Relaxed structures: Pmc21 InGaN2(010) [wurtzite (10-10)] on Pna21 MgSiN2(010)

3 cells of InGaN2(010) on 2 of MgSiN2(010), with [001] along [100]; the film is strained by −0.8% and −3.5% in the plane and +1.8% along its normal. The learned potential PET-MAD placed the film on the substrate, for up to three pairs of terminations. DFT then relaxed up to 6 Å on each side of the interface, with the rest of the substrate held and the rest of the film rigid, and the same atoms of each slab alone.

The interface (24 Ga, 24 In, 24 Mg, 96 N and 24 Si atoms), relaxed in r2SCAN+rVV10:
192
Lattice="0 5.2609 0 -9.9478 0 0 0 0 56" pbc="T T F"
N -7.054 2.103 7.086
N -2.08 2.103 7.086
Mg -5.032 2.171 7.243
Mg -0.058 2.171 7.243
N -9.226 0.272 7.482
N -4.252 0.272 7.482
Si -7.601 0.647 7.579
Si -2.627 0.647 7.579
N -6.746 4.99 8.71
N -1.772 4.99 8.71
Mg -7.473 3.116 8.82
Mg -2.499 3.116 8.82
Si -5.016 4.886 8.882
Si -0.042 4.886 8.882
N -9.571 3.203 9.063
N -4.597 3.203 9.063
N -9.565 0.575 10.302
N -4.591 0.575 10.302
Mg -7.457 0.452 10.545
Mg -2.483 0.452 10.545
Si -5.042 2.266 10.48
Si -0.068 2.266 10.48
N -6.768 2.385 10.673
N -1.795 2.385 10.673
N -9.251 2.888 11.907
N -4.277 2.888 11.907
Si -7.525 3 12.102
Si -2.551 3 12.102
Mg -4.976 4.82 12.085
Mg -0.003 4.82 12.085
N -7.078 4.688 12.295
N -2.104 4.688 12.295
N -7.078 2.057 13.515
N -2.104 2.057 13.515
Si -7.525 0.37 13.708
Si -2.551 0.37 13.708
Mg -4.976 2.189 13.724
Mg -0.003 2.189 13.724
N -9.254 0.257 13.9
N -4.28 0.257 13.9
N -6.767 5.004 15.133
N -1.793 5.004 15.133
Mg -7.463 3.072 15.308
Mg -2.489 3.072 15.308
Si -5.038 4.891 15.325
Si -0.065 4.891 15.325
N -9.565 3.204 15.518
N -4.591 3.204 15.518
N -9.565 0.573 16.738
N -4.591 0.573 16.738
Mg -7.463 0.441 16.947
Mg -2.489 0.441 16.947
Si -5.038 2.261 16.93
Si -0.065 2.261 16.93
N -6.767 2.373 17.123
N -1.793 2.373 17.123
N -9.254 2.888 18.355
N -4.28 2.888 18.355
Si -7.525 3 18.547
Si -2.551 3 18.547
Mg -4.976 4.82 18.531
Mg -0.003 4.82 18.531
N -7.078 4.688 18.74
N -2.104 4.688 18.74
N -7.078 2.057 19.96
N -2.104 2.057 19.96
Si -2.556 0.374 20.145
Mg -4.973 2.192 20.148
Si -7.518 0.367 20.16
Mg -0.011 2.18 20.165
N -4.283 0.268 20.302
N -9.249 0.25 20.365
N -6.763 4.998 21.588
N -1.8 5.03 21.591
Si -5.022 4.889 21.717
Mg -7.492 3.069 21.763
Mg -2.431 3.07 21.804
Si -0.075 4.888 21.777
N -4.561 3.213 21.898
N -9.632 3.181 21.971
N -4.505 0.602 23.075
N -9.598 0.553 23.229
Si -5.023 2.253 23.286
Mg -7.488 0.432 23.433
Mg -2.457 0.504 23.406
Si -9.933 2.267 23.466
N -6.726 2.325 23.534
N -1.715 2.406 23.784
N -4.332 2.901 24.682
N -9.031 2.997 24.718
Mg -4.849 4.823 24.766
Mg -0.191 4.652 24.863
Si -7.344 3.069 24.972
Si -2.704 3.025 25.073
N -6.854 4.722 25.131
N -2.291 4.719 25.247
N -6.687 2.273 26.528
N -2.869 2.255 26.708
Ga -6.653 0.359 26.761
Ga -2.876 0.341 26.851
N -9.776 2.187 27.269
In -4.81 2.903 27.411
N -4.756 5.117 27.52
Ga -9.746 0.446 27.628
In -8.037 2.93 28.039
N -8.019 5.053 28.036
In -1.508 2.941 28.139
N -1.502 5.053 28.114
In -4.761 0.28 29.749
N -4.772 2.463 29.813
In -8.015 0.327 30.13
N -8.041 2.457 30.135
In -1.499 0.333 30.184
N -1.484 2.454 30.203
Ga -6.346 2.945 30.962
Ga -3.195 2.948 30.974
Ga -9.725 2.955 31.016
N -9.719 4.863 31.131
N -6.31 4.865 31.092
N -3.224 4.865 31.101
N -9.737 2.236 32.782
N -6.421 2.236 32.782
N -3.105 2.236 32.782
Ga -9.737 0.321 32.893
Ga -6.421 0.321 32.893
Ga -3.105 0.321 32.893
N -8.079 5.078 33.834
N -4.763 5.078 33.834
N -1.447 5.078 33.834
In -8.079 2.93 33.899
In -4.763 2.93 33.899
In -1.447 2.93 33.899
In -8.079 0.3 35.937
In -4.763 0.3 35.937
In -1.447 0.3 35.937
N -8.079 2.447 36.003
N -4.763 2.447 36.003
N -1.447 2.447 36.003
Ga -9.737 2.951 36.944
Ga -6.421 2.951 36.944
Ga -3.105 2.951 36.944
N -9.737 4.867 37.055
N -6.421 4.867 37.055
N -3.105 4.867 37.055
N -9.737 2.236 38.733
N -6.421 2.236 38.733
N -3.105 2.236 38.733
Ga -9.737 0.321 38.843
Ga -6.421 0.321 38.843
Ga -3.105 0.321 38.843
In -8.079 2.93 39.85
In -4.763 2.93 39.85
In -1.447 2.93 39.85
N -8.079 5.078 39.785
N -4.763 5.078 39.785
N -1.447 5.078 39.785
In -8.079 0.3 41.888
In -4.763 0.3 41.888
In -1.447 0.3 41.888
N -8.079 2.447 41.954
N -4.763 2.447 41.954
N -1.447 2.447 41.954
Ga -9.737 2.951 42.895
Ga -6.421 2.951 42.895
Ga -3.105 2.951 42.895
N -9.737 4.867 43.005
N -6.421 4.867 43.005
N -3.105 4.867 43.005
N -9.74 2.228 44.679
N -6.424 2.228 44.679
N -3.108 2.228 44.679
Ga -9.738 0.311 44.806
Ga -6.422 0.311 44.806
Ga -3.106 0.311 44.806
In -8.082 2.954 45.749
In -4.766 2.954 45.749
In -1.45 2.954 45.749
N -8.081 5.094 45.745
N -4.765 5.094 45.745
N -1.449 5.094 45.745
In -8.078 0.292 47.915
In -4.762 0.292 47.915
In -1.446 0.292 47.915
N -8.082 2.417 47.9
N -4.766 2.417 47.9
N -1.45 2.417 47.9
Ga -9.739 3.128 48.544
Ga -6.423 3.128 48.544
Ga -3.107 3.128 48.544
N -9.737 4.885 48.958
N -6.421 4.885 48.958
N -3.105 4.885 48.958

The strained slab of Pmc21 InGaN2(010) [wurtzite (10-10)] alone (24 Ga, 24 In and 48 N atoms), relaxed in r2SCAN+rVV10:
96
Lattice="0 5.2609 0 -9.9478 0 0 0 0 35.84" pbc="T T F"
N -9.734 2.25 6.846
N -6.418 2.25 6.846
N -3.103 2.25 6.846
Ga -9.735 0.495 7.267
Ga -6.419 0.495 7.267
Ga -3.103 0.495 7.267
In -8.076 2.921 7.889
In -4.76 2.921 7.889
In -1.444 2.921 7.889
N -8.077 5.044 7.92
N -4.761 5.044 7.92
N -1.445 5.044 7.92
In -8.078 0.318 10.064
In -4.762 0.318 10.064
In -1.446 0.318 10.064
N -8.077 2.456 10.072
N -4.761 2.455 10.072
N -1.446 2.455 10.072
Ga -9.736 2.937 11.007
Ga -6.419 2.937 11.007
Ga -3.103 2.937 11.007
N -9.736 4.855 11.138
N -6.42 4.855 11.138
N -3.104 4.855 11.138
N -9.736 2.234 12.809
N -6.42 2.234 12.809
N -3.104 2.234 12.809
Ga -9.736 0.319 12.919
Ga -6.42 0.319 12.919
Ga -3.104 0.319 12.919
In -8.078 2.928 13.926
In -4.762 2.928 13.926
In -1.446 2.928 13.926
N -8.078 5.075 13.861
N -4.762 5.075 13.861
N -1.446 5.075 13.861
In -8.078 0.298 15.964
In -4.762 0.298 15.964
In -1.446 0.298 15.964
N -8.078 2.445 16.03
N -4.762 2.445 16.03
N -1.446 2.445 16.03
Ga -9.736 2.949 16.971
Ga -6.42 2.949 16.971
Ga -3.104 2.949 16.971
N -9.736 4.864 17.081
N -6.42 4.864 17.081
N -3.104 4.864 17.081
N -9.736 2.234 18.759
N -6.42 2.234 18.759
N -3.104 2.234 18.759
Ga -9.736 0.319 18.87
Ga -6.42 0.319 18.87
Ga -3.104 0.319 18.87
N -8.078 5.075 19.812
N -4.762 5.075 19.812
N -1.446 5.075 19.812
In -8.078 2.928 19.877
In -4.762 2.928 19.877
In -1.446 2.928 19.877
In -8.078 0.298 21.915
In -4.762 0.298 21.915
In -1.446 0.298 21.915
N -8.078 2.445 21.98
N -4.762 2.445 21.98
N -1.446 2.445 21.98
Ga -9.736 2.949 22.922
Ga -6.42 2.949 22.922
Ga -3.104 2.949 22.922
N -9.736 4.864 23.032
N -6.42 4.864 23.032
N -3.104 4.864 23.032
N -9.739 2.225 24.706
N -6.423 2.225 24.706
N -3.107 2.225 24.706
Ga -9.737 0.308 24.832
Ga -6.421 0.308 24.832
Ga -3.105 0.308 24.832
In -8.081 2.952 25.776
In -4.765 2.952 25.776
In -1.449 2.952 25.776
N -8.079 5.092 25.772
N -4.763 5.092 25.772
N -1.448 5.092 25.772
In -8.077 0.29 27.942
In -4.761 0.29 27.942
In -1.445 0.29 27.942
N -8.08 2.415 27.927
N -4.764 2.415 27.927
N -1.448 2.415 27.927
Ga -9.738 3.126 28.571
Ga -6.422 3.126 28.571
Ga -3.106 3.126 28.571
N -9.736 4.883 28.985
N -6.42 4.883 28.985
N -3.104 4.883 28.985

The interface (24 Ga, 24 In, 24 Mg, 96 N and 24 Si atoms), relaxed in r2SCAN+rVV10:
192
Lattice="0 5.2609 0 -9.9478 0 0 0 0 56" pbc="T T F"
N -7.054 2.103 7.236
N -2.08 2.103 7.236
Mg -5.032 2.171 7.393
Mg -0.058 2.171 7.393
N -9.226 0.272 7.632
N -4.252 0.272 7.632
Si -7.601 0.647 7.729
Si -2.627 0.647 7.729
N -6.746 4.99 8.86
N -1.772 4.99 8.86
Mg -7.473 3.116 8.97
Mg -2.499 3.116 8.97
Si -5.016 4.886 9.032
Si -0.042 4.886 9.032
N -9.571 3.203 9.213
N -4.597 3.203 9.213
N -9.565 0.575 10.452
N -4.591 0.575 10.452
Si -5.042 2.266 10.63
Si -0.068 2.266 10.63
Mg -7.457 0.452 10.694
Mg -2.483 0.452 10.694
N -6.768 2.385 10.823
N -1.795 2.385 10.823
N -9.251 2.888 12.057
N -4.277 2.888 12.057
Mg -4.976 4.82 12.235
Mg -0.003 4.82 12.235
Si -7.525 3 12.252
Si -2.551 3 12.252
N -7.078 4.688 12.445
N -2.104 4.688 12.445
N -7.078 2.057 13.665
N -2.104 2.057 13.665
Si -7.525 0.37 13.857
Si -2.551 0.37 13.857
Mg -4.976 2.189 13.874
Mg -0.003 2.189 13.874
N -9.254 0.257 14.05
N -4.28 0.257 14.05
N -6.767 5.004 15.282
N -1.793 5.004 15.282
Mg -7.463 3.072 15.458
Mg -2.489 3.072 15.458
Si -5.038 4.891 15.475
Si -0.065 4.891 15.475
N -9.565 3.204 15.668
N -4.591 3.204 15.668
N -9.565 0.573 16.887
N -4.591 0.573 16.887
Mg -7.463 0.441 17.097
Mg -2.489 0.441 17.097
Si -5.038 2.261 17.08
Si -0.065 2.261 17.08
N -6.767 2.373 17.272
N -1.793 2.373 17.272
N -9.254 2.888 18.505
N -4.28 2.888 18.505
Si -7.525 3 18.697
Si -2.551 3 18.697
Mg -4.976 4.82 18.68
Mg -0.003 4.82 18.68
N -7.078 4.688 18.89
N -2.104 4.688 18.89
N -7.078 2.057 20.11
N -2.104 2.057 20.11
Si -7.531 0.377 20.288
Si -2.54 0.364 20.315
Mg -9.942 2.201 20.296
Mg -4.981 2.152 20.322
N -9.258 0.28 20.417
N -4.269 0.214 20.551
N -6.783 5.032 21.735
N -1.775 5.016 21.744
Si -0.027 4.91 21.836
Mg -2.513 3.092 21.924
Mg -7.388 3.087 21.969
N -9.502 3.24 22.036
Si -5.072 4.838 21.956
N -4.689 3.116 22.154
N -9.399 0.632 23.149
N -4.723 0.445 23.446
Si -0.008 2.245 23.398
Mg -2.595 0.523 23.554
Mg -7.331 0.566 23.591
Si -4.944 2.175 23.653
N -1.692 2.356 23.678
N -6.629 2.511 24.13
Mg -9.845 4.78 24.732
N -9.323 2.839 24.84
N -3.934 2.757 24.877
Si -2.297 3.15 25.118
N -1.873 4.818 25.138
Mg -5.29 4.199 25.226
Si -7.774 3.158 25.345
N -7.375 4.849 25.38
In -1.72 0.607 26.939
N -1.788 2.736 26.883
In -8.155 0.627 27.079
N -8.063 2.763 27.109
N -5.058 3.062 27.283
In -4.978 1.005 27.398
Ga -9.946 3.252 27.812
Ga -3.324 3.379 28.041
N -9.934 5.183 28.034
N -3.3 0.026 28.22
Ga -6.624 3.419 28.256
N -6.599 0.06 28.369
N -0.001 2.599 29.674
N -3.282 2.643 29.846
Ga -9.94 0.68 29.853
Ga -3.265 0.729 30.008
N -6.641 2.656 30.013
Ga -6.64 0.751 30.115
N -8.34 0.209 30.918
N -4.928 0.234 30.944
N -1.605 0.2 30.893
In -1.601 3.304 30.933
In -8.372 3.319 30.967
In -4.923 3.35 30.993
In -8.278 0.701 33.012
In -4.962 0.701 33.012
In -1.646 0.701 33.012
N -8.278 2.848 33.078
N -4.962 2.848 33.078
N -1.646 2.848 33.078
Ga -9.936 3.352 34.019
Ga -6.62 3.352 34.019
Ga -3.304 3.352 34.019
N -9.936 0.006 34.13
N -6.62 0.006 34.13
N -3.304 0.006 34.13
N -9.936 2.637 35.808
N -6.62 2.637 35.808
N -3.304 2.637 35.808
Ga -9.936 0.721 35.918
Ga -6.62 0.721 35.918
Ga -3.304 0.721 35.918
N -8.278 0.217 36.86
N -4.962 0.217 36.86
N -1.646 0.217 36.86
In -8.278 3.331 36.925
In -4.962 3.331 36.925
In -1.646 3.331 36.925
In -8.278 0.701 38.963
In -4.962 0.701 38.963
In -1.646 0.701 38.963
N -8.278 2.848 39.029
N -4.962 2.848 39.029
N -1.646 2.848 39.029
Ga -9.936 3.352 39.97
Ga -6.62 3.352 39.97
Ga -3.304 3.352 39.97
N -9.936 0.006 40.081
N -6.62 0.006 40.081
N -3.304 0.006 40.081
N -9.936 2.637 41.758
N -6.62 2.637 41.758
N -3.304 2.637 41.758
Ga -9.936 0.721 41.869
Ga -6.62 0.721 41.869
Ga -3.304 0.721 41.869
N -8.278 0.217 42.811
N -4.962 0.217 42.811
N -1.646 0.217 42.811
In -8.278 3.331 42.876
In -4.962 3.331 42.876
In -1.646 3.331 42.876
In -8.277 0.688 44.923
In -4.962 0.688 44.923
In -1.646 0.688 44.923
N -8.277 2.837 44.968
N -4.962 2.837 44.968
N -1.645 2.837 44.968
Ga -9.935 3.36 45.86
Ga -6.62 3.36 45.86
Ga -3.304 3.36 45.86
N -9.936 0.002 46.037
N -6.62 0.002 46.037
N -3.304 0.002 46.037
N -9.938 2.62 47.677
N -6.622 2.62 47.677
N -3.306 2.62 47.677
Ga -9.934 0.714 47.889
Ga -6.619 0.714 47.889
Ga -3.303 0.714 47.889
In -8.28 3.503 48.589
In -4.964 3.503 48.589
In -1.648 3.503 48.589
N -8.277 0.275 48.786
N -4.961 0.275 48.786
N -1.645 0.275 48.786

The strained slab of Pmc21 InGaN2(010) [wurtzite (10-10)] alone (24 Ga, 24 In and 48 N atoms), relaxed in r2SCAN+rVV10:
96
Lattice="0 5.2609 0 -9.9478 0 0 0 0 35.84" pbc="T T F"
N -8.282 2.876 7.094
N -4.966 2.876 7.094
N -1.65 2.876 7.094
In -8.282 0.826 7.227
In -4.966 0.826 7.227
In -1.65 0.826 7.227
Ga -9.94 3.321 7.975
Ga -6.624 3.321 7.975
Ga -3.308 3.321 7.975
N -9.94 5.232 8.175
N -6.624 5.232 8.175
N -3.308 5.232 8.175
N -9.94 2.62 9.83
N -6.624 2.62 9.83
N -3.308 2.619 9.83
Ga -9.94 0.714 9.985
Ga -6.624 0.714 9.985
Ga -3.308 0.714 9.985
N -8.282 0.192 10.889
N -4.966 0.191 10.889
N -1.65 0.191 10.889
In -8.282 3.302 10.938
In -4.966 3.302 10.938
In -1.65 3.302 10.938
In -8.284 0.683 12.987
In -4.968 0.683 12.987
In -1.652 0.683 12.987
N -8.284 2.83 13.053
N -4.968 2.83 13.053
N -1.652 2.83 13.053
Ga -9.942 3.334 13.994
Ga -6.626 3.334 13.994
Ga -3.31 3.334 13.994
N -9.942 5.249 14.104
N -6.626 5.249 14.104
N -3.31 5.249 14.104
N -9.942 2.619 15.782
N -6.626 2.619 15.782
N -3.31 2.619 15.782
Ga -9.942 0.704 15.893
Ga -6.626 0.704 15.893
Ga -3.31 0.704 15.893
N -8.284 0.199 16.834
N -4.968 0.199 16.834
N -1.652 0.199 16.834
In -8.284 3.313 16.9
In -4.968 3.313 16.9
In -1.652 3.313 16.9
In -8.284 0.683 18.938
In -4.968 0.683 18.938
In -1.652 0.683 18.938
N -8.284 2.83 19.003
N -4.968 2.83 19.003
N -1.652 2.83 19.003
Ga -9.942 3.334 19.944
Ga -6.626 3.334 19.944
Ga -3.31 3.334 19.944
N -9.942 5.249 20.055
N -6.626 5.249 20.055
N -3.31 5.249 20.055
N -9.942 2.619 21.733
N -6.626 2.619 21.733
N -3.31 2.619 21.733
Ga -9.942 0.704 21.844
Ga -6.626 0.704 21.844
Ga -3.31 0.704 21.844
N -8.284 0.199 22.785
N -4.968 0.199 22.785
N -1.652 0.199 22.785
In -8.284 3.313 22.85
In -4.968 3.313 22.85
In -1.652 3.313 22.85
In -8.284 0.67 24.897
In -4.968 0.67 24.897
In -1.652 0.67 24.897
N -8.283 2.819 24.943
N -4.968 2.819 24.943
N -1.651 2.819 24.943
Ga -9.941 3.342 25.835
Ga -6.626 3.342 25.835
Ga -3.31 3.342 25.835
N -9.942 5.245 26.011
N -6.626 5.245 26.011
N -3.31 5.245 26.011
N -9.944 2.602 27.652
N -6.628 2.602 27.652
N -3.312 2.602 27.652
Ga -9.941 0.696 27.863
Ga -6.625 0.696 27.863
Ga -3.309 0.696 27.863
In -8.286 3.485 28.564
In -4.97 3.485 28.564
In -1.654 3.485 28.564
N -8.283 0.258 28.761
N -4.967 0.258 28.761
N -1.651 0.258 28.761

The interface (24 Ga, 24 In, 24 Mg, 96 N and 24 Si atoms), relaxed in r2SCAN+rVV10:
192
Lattice="0 5.2609 0 -9.9478 0 0 0 0 56" pbc="T T F"
N -9.279 2.891 7.071
N -4.306 2.891 7.071
Mg -5.025 4.757 7.226
Mg -0.051 4.757 7.226
N -7.038 4.677 7.492
N -2.064 4.677 7.492
Si -7.742 3.144 7.551
Si -2.768 3.144 7.551
N -7.064 2.048 8.675
N -2.09 2.048 8.675
Mg -5.009 2.175 8.843
Mg -0.035 2.175 8.843
Si -7.532 0.367 8.86
Si -2.558 0.367 8.86
N -9.258 0.256 9.046
N -4.284 0.256 9.046
N -6.772 5.019 10.299
N -1.798 5.019 10.299
Mg -7.464 3.079 10.498
Mg -2.49 3.079 10.498
Si -5.041 4.893 10.478
Si -0.067 4.893 10.478
N -9.575 3.203 10.672
N -4.601 3.203 10.672
N -9.567 0.576 11.891
N -4.593 0.576 11.891
Mg -7.463 0.441 12.106
Mg -2.489 0.441 12.106
Si -5.038 2.261 12.089
Si -0.065 2.261 12.089
N -6.767 2.373 12.281
N -1.793 2.373 12.281
N -9.254 2.888 13.514
N -4.28 2.888 13.514
Si -7.525 3 13.706
Si -2.551 3 13.706
Mg -4.976 4.82 13.689
Mg -0.003 4.82 13.689
N -7.078 4.688 13.899
N -2.104 4.688 13.899
N -7.078 2.057 15.119
N -2.104 2.057 15.119
Si -7.525 0.37 15.312
Si -2.551 0.37 15.312
Mg -4.976 2.189 15.328
Mg -0.003 2.189 15.328
N -9.254 0.257 15.504
N -4.28 0.257 15.504
N -6.767 5.004 16.736
N -1.793 5.004 16.736
Mg -7.463 3.072 16.912
Mg -2.489 3.072 16.912
Si -5.038 4.891 16.929
Si -0.065 4.891 16.929
N -9.565 3.204 17.122
N -4.591 3.204 17.122
N -9.565 0.573 18.341
N -4.591 0.573 18.341
Si -5.038 2.261 18.534
Si -0.065 2.261 18.534
Mg -7.463 0.441 18.551
Mg -2.489 0.441 18.551
N -6.767 2.373 18.727
N -1.793 2.373 18.727
N -9.254 2.888 19.959
N -4.28 2.888 19.959
Mg -4.983 4.813 20.118
Mg -0.019 4.803 20.112
Si -7.524 3.003 20.158
Si -2.552 3.002 20.167
N -7.074 4.687 20.351
N -2.105 4.689 20.364
N -7.088 2.06 21.58
N -2.13 2.065 21.6
Mg -4.968 2.188 21.739
Mg -0.025 2.158 21.711
Si -7.542 0.365 21.77
Si -2.563 0.363 21.798
N -9.278 0.222 21.9
N -4.3 0.245 21.906
N -6.788 5.011 23.208
N -1.818 5.016 23.244
Mg -7.537 3.09 23.372
Si -5.057 4.946 23.354
Si -0.095 4.891 23.35
Mg -2.528 3.082 23.468
N -9.592 3.196 23.529
N -4.589 3.268 23.572
N -9.429 0.586 24.637
Si -0.253 2.036 24.604
N -4.532 0.674 24.652
Si -5.257 2.152 24.65
Mg -7.466 0.385 25.187
N -6.804 2.402 25.183
N -1.744 2.334 25.277
Mg -2.586 0.374 25.553
In -7.462 2.971 27.183
N -7.49 5.094 27.177
N -1.018 5.106 27.248
In -0.979 3.001 27.268
N -4.067 5.109 27.339
In -4.161 3.062 27.58
Ga -9.217 0.303 28.054
Ga -5.842 0.302 28.145
N -9.174 2.239 28.212
Ga -2.484 0.295 28.401
N -5.875 2.209 28.376
N -2.512 2.206 28.494
N -9.165 4.869 29.911
Ga -9.161 2.95 30.047
N -5.853 4.85 29.978
Ga -5.88 2.94 30.169
N -2.523 4.843 30.169
Ga -2.511 2.939 30.259
In -7.526 0.274 31.094
In -0.807 0.284 31.148
N -7.54 2.433 31.056
N -4.216 2.433 31.096
N -0.819 2.431 31.079
In -4.233 0.288 31.152
In -7.506 2.92 33.177
In -4.19 2.92 33.177
In -0.874 2.92 33.177
N -7.506 5.068 33.242
N -4.19 5.068 33.242
N -0.874 5.068 33.242
Ga -9.164 0.311 34.183
Ga -5.848 0.311 34.183
Ga -2.532 0.311 34.183
N -9.164 2.226 34.294
N -5.848 2.226 34.294
N -2.532 2.226 34.294
N -9.164 4.856 35.972
N -5.848 4.856 35.972
N -2.532 4.856 35.972
Ga -9.164 2.941 36.083
Ga -5.848 2.941 36.083
Ga -2.532 2.941 36.083
N -7.506 2.437 37.024
N -4.19 2.437 37.024
N -0.874 2.437 37.024
In -7.506 0.29 37.089
In -4.19 0.29 37.089
In -0.874 0.29 37.089
In -7.506 2.92 39.127
In -4.19 2.92 39.127
In -0.874 2.92 39.127
N -7.506 5.068 39.193
N -4.19 5.068 39.193
N -0.874 5.068 39.193
Ga -9.164 0.311 40.134
Ga -5.848 0.311 40.134
Ga -2.532 0.311 40.134
N -9.164 2.226 40.245
N -5.848 2.226 40.245
N -2.532 2.226 40.245
N -9.164 4.856 41.923
N -5.848 4.856 41.923
N -2.532 4.856 41.923
Ga -9.164 2.941 42.034
Ga -5.848 2.941 42.034
Ga -2.532 2.941 42.034
In -7.506 0.29 43.04
In -4.19 0.29 43.04
In -0.874 0.29 43.04
N -7.506 2.437 42.975
N -4.19 2.437 42.975
N -0.874 2.437 42.975
In -7.505 2.908 45.087
In -4.189 2.908 45.087
In -0.874 2.908 45.087
N -7.505 5.057 45.132
N -4.189 5.057 45.132
N -0.874 5.057 45.132
Ga -9.164 0.319 46.024
Ga -5.848 0.319 46.024
Ga -2.532 0.319 46.024
N -9.164 2.222 46.201
N -5.848 2.222 46.201
N -2.532 2.222 46.201
N -9.166 4.84 47.841
N -5.85 4.84 47.841
N -2.534 4.84 47.841
Ga -9.162 2.933 48.053
Ga -5.846 2.933 48.053
Ga -2.531 2.933 48.053
In -7.508 0.462 48.753
In -4.192 0.462 48.753
In -0.876 0.462 48.753
N -7.505 2.495 48.951
N -4.189 2.495 48.951
N -0.873 2.495 48.951
